Relaxed structures: Cmcm InBr(010) on Pm-3m PbTiO3(100)

4 cells of InBr(010) on 5 of PbTiO3(100), with [001] along [012]; the film is strained by −2.4% and −3.2% in the plane and +2.7% along its normal. The learned potential PET-MAD placed the film on the substrate, for up to three pairs of terminations. DFT then relaxed up to 6 Å on each side of the interface, with the rest of the substrate held and the rest of the film rigid, and the same atoms of each slab alone.

The interface (32 Br, 32 In, 75 O, 25 Pb and 25 Ti atoms), relaxed in r2SCAN+rVV10:
189
Lattice="3.9296 7.8592 0 -7.8592 3.9296 0 0 0 56" pbc="T T F"
O -2.101 1.958 6.635
Pb -7.421 3.977 6.65
Pb -3.491 3.977 6.65
Pb 0.438 3.977 6.65
O -6.03 5.888 6.635
O -2.101 5.888 6.635
O 1.829 5.888 6.635
Pb -3.491 7.907 6.65
Pb 0.438 7.907 6.65
O -2.101 9.817 6.635
Ti -1.837 1.986 8.509
O -6.017 3.921 8.518
O -2.087 3.921 8.518
O 1.842 3.921 8.518
Ti -5.766 5.916 8.509
Ti -1.837 5.916 8.509
Ti 2.093 5.916 8.509
O -2.087 7.851 8.518
O 1.842 7.851 8.518
Ti -1.837 9.846 8.509
O -0.039 1.934 8.557
O -3.969 5.864 8.557
O -0.039 5.864 8.557
O -3.969 9.793 8.557
O -0.039 9.793 8.557
O -2.051 1.951 10.532
O -5.981 5.88 10.532
O -2.051 5.88 10.532
O 1.879 5.88 10.532
O -2.051 9.81 10.532
Pb -7.649 3.962 10.564
Pb -3.72 3.962 10.564
Pb 0.21 3.962 10.564
Pb -3.72 7.891 10.564
Pb 0.21 7.891 10.564
O -3.93 1.965 12.492
Ti -1.965 1.965 12.492
O 0 1.965 12.492
O -5.894 3.93 12.492
O -1.965 3.93 12.492
O 1.965 3.93 12.492
Ti -5.894 5.894 12.492
O -3.93 5.894 12.492
Ti -1.965 5.894 12.492
O 0 5.894 12.492
Ti 1.965 5.894 12.492
O -1.965 7.859 12.492
O 1.965 7.859 12.492
O -3.93 9.824 12.492
Ti -1.965 9.824 12.492
Pb 0 0 14.457
O -1.965 1.965 14.457
Pb -3.93 3.93 14.457
Pb 0 3.93 14.457
O -5.894 5.894 14.457
O -1.965 5.894 14.457
O 1.965 5.894 14.457
Pb -3.93 7.859 14.457
Pb 0 7.859 14.457
O -1.965 9.824 14.457
O -3.93 1.965 16.422
Ti -1.965 1.965 16.422
O 0 1.965 16.422
O -5.894 3.93 16.422
O -1.965 3.93 16.422
O 1.965 3.93 16.422
Ti -5.894 5.894 16.422
O -3.93 5.894 16.422
Ti -1.965 5.894 16.422
O 0 5.894 16.422
Ti 1.965 5.894 16.422
O -1.965 7.859 16.422
O 1.965 7.859 16.422
O -3.93 9.824 16.422
Ti -1.965 9.824 16.422
Pb 0 0 18.387
O -1.965 1.965 18.387
Pb -3.93 3.93 18.387
Pb 0 3.93 18.387
O -5.894 5.894 18.387
O -1.965 5.894 18.387
O 1.965 5.894 18.387
Pb -3.93 7.859 18.387
Pb 0 7.859 18.387
O -1.965 9.824 18.387
O 0.037 1.901 20.333
Ti -2.03 2.035 20.297
O -5.845 3.895 20.32
O -1.917 3.895 20.315
O 0.033 5.854 20.305
Ti -5.954 5.957 20.322
Ti -2.027 5.951 20.33
Ti 1.885 5.962 20.329
O 2.028 7.833 20.329
O 0.04 9.79 20.339
Ti -2.028 9.871 20.324
O -3.9 5.837 20.359
O -5.852 7.816 20.362
O -1.917 7.837 20.362
O -3.889 9.799 20.353
Pb -0.082 0.076 22.292
O -1.882 1.919 22.325
O -1.863 5.815 22.295
O 1.999 5.878 22.307
Pb -4.075 4.009 22.372
O -5.896 5.726 22.367
O -1.887 9.88 22.362
Pb -0.059 4.066 22.473
Pb -4.055 7.967 22.48
Pb -0.171 7.97 22.477
Ti -2.013 2.037 24.125
O -3.879 5.822 24.214
Ti -2.063 5.941 24.165
Ti -5.962 5.961 24.235
Ti 1.868 6.035 24.187
O -5.86 7.792 24.174
O -1.943 7.828 24.169
O -3.915 9.797 24.201
Ti -2.098 9.884 24.249
O -3.844 1.922 24.332
O -1.896 3.895 24.293
O 0.045 5.878 24.256
O 2.039 7.847 24.348
O 0.053 1.887 24.417
O -5.816 3.85 24.527
In -3.812 3.549 26.442
In -0.171 0.388 26.5
In 1.926 5.006 26.96
In -1.767 6.666 27.007
Br -5.352 6.142 27.083
Br -2.481 9.512 27.092
Br -0.611 3.803 27.663
Br 0.681 7.943 27.669
Br 2.232 5.052 29.776
Br -2.128 6.689 29.811
Br -3.798 3.134 29.939
Br -0.04 0.764 29.974
In -0.88 3.825 30.546
In -2.732 9.812 30.545
In -5.024 5.862 30.571
In 0.981 7.915 30.554
In -1.914 1.943 33.103
In -5.844 3.908 33.103
In 0.05 5.873 33.103
In -3.879 7.838 33.103
Br 1.033 2.928 33.774
Br -2.896 4.893 33.774
Br 2.998 6.858 33.774
Br -0.932 8.822 33.774
Br -1.917 1.947 36.138
Br -5.846 3.912 36.138
Br 0.048 5.877 36.138
Br -3.882 7.842 36.138
In 1.027 2.929 36.812
In -2.903 4.893 36.812
In 2.991 6.858 36.812
In -0.938 8.823 36.812
In 0.05 0.961 39.375
In -3.879 2.926 39.375
In 2.015 4.891 39.375
In -1.914 6.855 39.375
Br -0.932 3.91 40.046
Br -4.861 5.875 40.046
Br 1.033 7.84 40.046
Br -2.896 9.805 40.046
Br 0.048 0.965 42.41
Br -3.882 2.93 42.41
Br 2.013 4.895 42.41
Br -1.917 6.859 42.41
In -0.938 3.911 43.085
In -4.868 5.876 43.085
In 1.027 7.841 43.085
In -2.903 9.805 43.085
In -1.921 1.944 45.667
In -5.85 3.909 45.667
In 0.044 5.874 45.667
In -3.885 7.839 45.667
Br 1.033 2.938 46.355
Br -2.897 4.903 46.355
Br 2.998 6.867 46.355
Br -0.932 8.832 46.355
Br -1.925 1.952 48.683
Br -5.854 3.917 48.683
Br 0.04 5.882 48.683
Br -3.89 7.847 48.683
In 1.02 2.929 49.4
In -2.909 4.894 49.4
In 2.985 6.859 49.4
In -0.945 8.824 49.4

The strained slab of Cmcm InBr(010) alone (32 Br and 32 In atoms), relaxed in r2SCAN+rVV10:
64
Lattice="3.9296 7.8592 0 -7.8592 3.9296 0 0 0 35.84" pbc="T T F"
In 0.054 0.964 6.615
In -3.876 2.929 6.615
In 2.019 4.894 6.615
In -1.911 6.859 6.615
Br -0.927 3.919 7.329
Br -4.857 5.884 7.329
Br 1.038 7.849 7.329
Br -2.892 9.813 7.329
Br 0.054 0.974 9.656
Br -3.876 2.938 9.656
Br 2.019 4.903 9.656
Br -1.911 6.868 9.656
In -0.925 3.919 10.345
In -4.854 5.884 10.345
In 1.04 7.849 10.345
In -2.89 9.814 10.345
In -1.908 1.953 12.927
In -5.838 3.918 12.927
In 0.057 5.883 12.927
In -3.873 7.847 12.927
Br 1.04 2.938 13.598
Br -2.89 4.902 13.598
Br 3.004 6.867 13.598
Br -0.925 8.832 13.598
Br -1.911 1.957 15.962
Br -5.84 3.922 15.962
Br 0.054 5.887 15.962
Br -3.875 7.851 15.962
In 1.033 2.938 16.637
In -2.897 4.903 16.637
In 2.998 6.868 16.637
In -0.932 8.833 16.637
In 0.057 0.971 19.2
In -3.873 2.935 19.2
In 2.022 4.9 19.2
In -1.908 6.865 19.2
Br -0.925 3.92 19.871
Br -4.855 5.885 19.871
Br 1.04 7.85 19.871
Br -2.89 9.815 19.871
Br 0.054 0.975 22.235
Br -3.875 2.939 22.235
Br 2.019 4.904 22.235
Br -1.911 6.869 22.235
In -0.932 3.921 22.909
In -4.861 5.886 22.909
In 1.033 7.85 22.909
In -2.897 9.815 22.909
In -1.914 1.954 25.491
In -5.844 3.919 25.491
In 0.051 5.884 25.491
In -3.879 7.848 25.491
Br 1.039 2.948 26.179
Br -2.89 4.912 26.179
Br 3.004 6.877 26.179
Br -0.926 8.842 26.179
Br -1.919 1.962 28.508
Br -5.848 3.927 28.508
Br 0.046 5.892 28.508
Br -3.883 7.856 28.508
In 1.027 2.939 29.225
In -2.903 4.904 29.225
In 2.991 6.869 29.225
In -0.938 8.833 29.225

The interface (32 Br, 32 In, 75 O, 25 Pb and 25 Ti atoms), relaxed in r2SCAN+rVV10:
189
Lattice="3.9296 7.8592 0 -7.8592 3.9296 0 0 0 57.6" pbc="T T F"
O -3.872 2.022 7.263
O 0.057 2.022 7.263
O -5.832 3.98 7.267
O -1.902 3.98 7.267
O -3.872 5.951 7.263
O 0.057 5.951 7.263
O -5.832 7.91 7.267
O -1.902 7.91 7.267
O 2.028 7.91 7.267
O -3.872 9.881 7.263
Ti -2.044 1.895 7.407
Ti -5.974 5.824 7.407
Ti -2.044 5.824 7.407
Ti 1.885 5.824 7.407
Ti -2.044 9.754 7.407
Pb -4.052 3.829 9.098
Pb -0.123 3.828 9.098
Pb -4.052 7.758 9.098
Pb -0.123 7.758 9.098
Pb 3.807 7.758 9.098
O -1.912 2.011 9.232
O -5.841 5.941 9.232
O -1.912 5.941 9.232
O 2.018 5.941 9.232
O -1.912 9.871 9.232
O -3.887 2.012 11.23
O 0.042 2.012 11.23
O -5.838 3.965 11.231
O -1.908 3.965 11.231
O -3.887 5.941 11.23
O 0.043 5.941 11.23
O -5.838 7.894 11.231
O -1.908 7.894 11.231
O 2.021 7.894 11.231
O -3.887 9.871 11.23
Ti -2.035 1.903 11.252
Ti -5.965 5.833 11.252
Ti -2.035 5.833 11.252
Ti 1.895 5.833 11.252
Ti -2.035 9.762 11.252
Pb 0 0 13.172
O -1.965 1.965 13.172
Pb -3.93 3.93 13.172
Pb 0 3.93 13.172
O -5.894 5.894 13.172
O -1.965 5.894 13.172
O 1.965 5.894 13.172
Pb -3.93 7.859 13.172
Pb 0 7.859 13.172
O -1.965 9.824 13.172
O -3.93 1.965 15.137
Ti -1.965 1.965 15.137
O 0 1.965 15.137
O -5.894 3.93 15.137
O -1.965 3.93 15.137
O 1.965 3.93 15.137
Ti -5.894 5.894 15.137
O -3.93 5.894 15.137
Ti -1.965 5.894 15.137
O 0 5.894 15.137
Ti 1.965 5.894 15.137
O -1.965 7.859 15.137
O 1.965 7.859 15.137
O -3.93 9.824 15.137
Ti -1.965 9.824 15.137
Pb 0 0 17.102
O -1.965 1.965 17.102
Pb -3.93 3.93 17.102
Pb 0 3.93 17.102
O -5.894 5.894 17.102
O -1.965 5.894 17.102
O 1.965 5.894 17.102
Pb -3.93 7.859 17.102
Pb 0 7.859 17.102
O -1.965 9.824 17.102
O -3.93 1.965 19.066
Ti -1.965 1.965 19.066
O 0 1.965 19.066
O -5.894 3.93 19.066
O -1.965 3.93 19.066
O 1.965 3.93 19.066
Ti -5.894 5.894 19.066
O -3.93 5.894 19.066
Ti -1.965 5.894 19.066
O 0 5.894 19.066
Ti 1.965 5.894 19.066
O -1.965 7.859 19.066
O 1.965 7.859 19.066
O -3.93 9.824 19.066
Ti -1.965 9.824 19.066
O -2.027 2.032 21.024
Pb -3.746 3.83 20.992
Pb 0.156 3.833 21.012
Pb -7.697 3.888 20.986
O -5.951 5.935 21.026
O -2.035 5.931 21.046
O 1.88 5.912 21.02
Pb -3.769 7.74 20.992
Pb 0.149 7.715 21.014
O -2.033 9.873 21.015
O -0.046 2.015 23.008
O -3.971 2.083 22.979
O 1.831 3.932 23.016
O -6.002 3.964 22.988
Ti 2.079 5.839 23.029
O -0.057 5.981 23.006
O -2.069 7.913 23.013
O 1.863 7.857 22.993
Ti -1.879 9.77 22.969
O -3.96 9.866 23.009
Ti -1.868 1.889 23.061
O -2.046 3.972 23.125
Ti -1.894 5.821 23.103
Ti -5.75 5.853 23.051
O -3.939 5.979 23.061
O -2.126 1.929 24.908
Pb -3.795 3.506 24.918
Pb 0.354 3.774 24.872
Pb -7.505 3.9 24.87
O -6.057 5.878 24.927
O 1.835 5.867 24.901
Pb 0.333 7.579 24.921
O -2.034 9.923 24.907
O -1.956 6.14 25.025
Pb -3.489 7.927 24.966
In -1.93 5.15 27.205
In -5.906 7.023 27.791
In 0.102 9.339 27.896
In -4.131 10.679 27.979
Br -2.757 7.785 28.336
Br -0.82 1.891 28.447
Br -5.161 4.259 28.418
Br 0.717 6.256 28.376
Br -2.066 4.861 30.78
Br -5.866 7.206 30.788
Br 0.001 9.163 30.819
Br -4.028 10.726 30.874
In -0.952 2.104 31.447
In 0.788 6.052 31.449
In -4.972 4.144 31.46
In -2.893 7.868 31.472
In -0.043 4.059 34.009
In -3.973 6.024 34.009
In 1.922 7.989 34.009
In -2.008 9.954 34.009
Br -2.99 3.079 34.68
Br -6.92 5.044 34.68
Br -1.025 7.009 34.68
Br -4.955 8.974 34.68
Br -0.045 4.064 37.044
Br -3.975 6.028 37.044
Br 1.919 7.993 37.044
Br -2.01 9.958 37.044
In -2.996 3.08 37.719
In -6.926 5.045 37.719
In -1.032 7.01 37.719
In -4.961 8.974 37.719
In -2.008 5.042 40.282
In -5.938 7.007 40.282
In -0.043 8.971 40.282
In -3.973 10.936 40.282
Br -1.025 2.097 40.953
Br -4.955 4.062 40.953
Br 0.94 6.027 40.953
Br -2.99 7.991 40.953
Br -2.01 5.046 43.317
Br -5.94 7.011 43.317
Br -0.045 8.976 43.317
Br -3.975 10.94 43.317
In -1.032 2.098 43.991
In -4.961 4.062 43.991
In 0.933 6.027 43.991
In -2.996 7.992 43.991
In -0.049 4.061 46.573
In -3.979 6.025 46.573
In 1.916 7.99 46.573
In -2.014 9.955 46.573
Br -2.99 3.089 47.261
Br -6.92 5.054 47.261
Br -1.025 7.019 47.261
Br -4.955 8.984 47.261
Br -0.054 4.069 49.59
Br -3.983 6.033 49.59
Br 1.911 7.998 49.59
Br -2.018 9.963 49.59
In -3.003 3.081 50.307
In -6.933 5.045 50.307
In -1.038 7.01 50.307
In -4.968 8.975 50.307
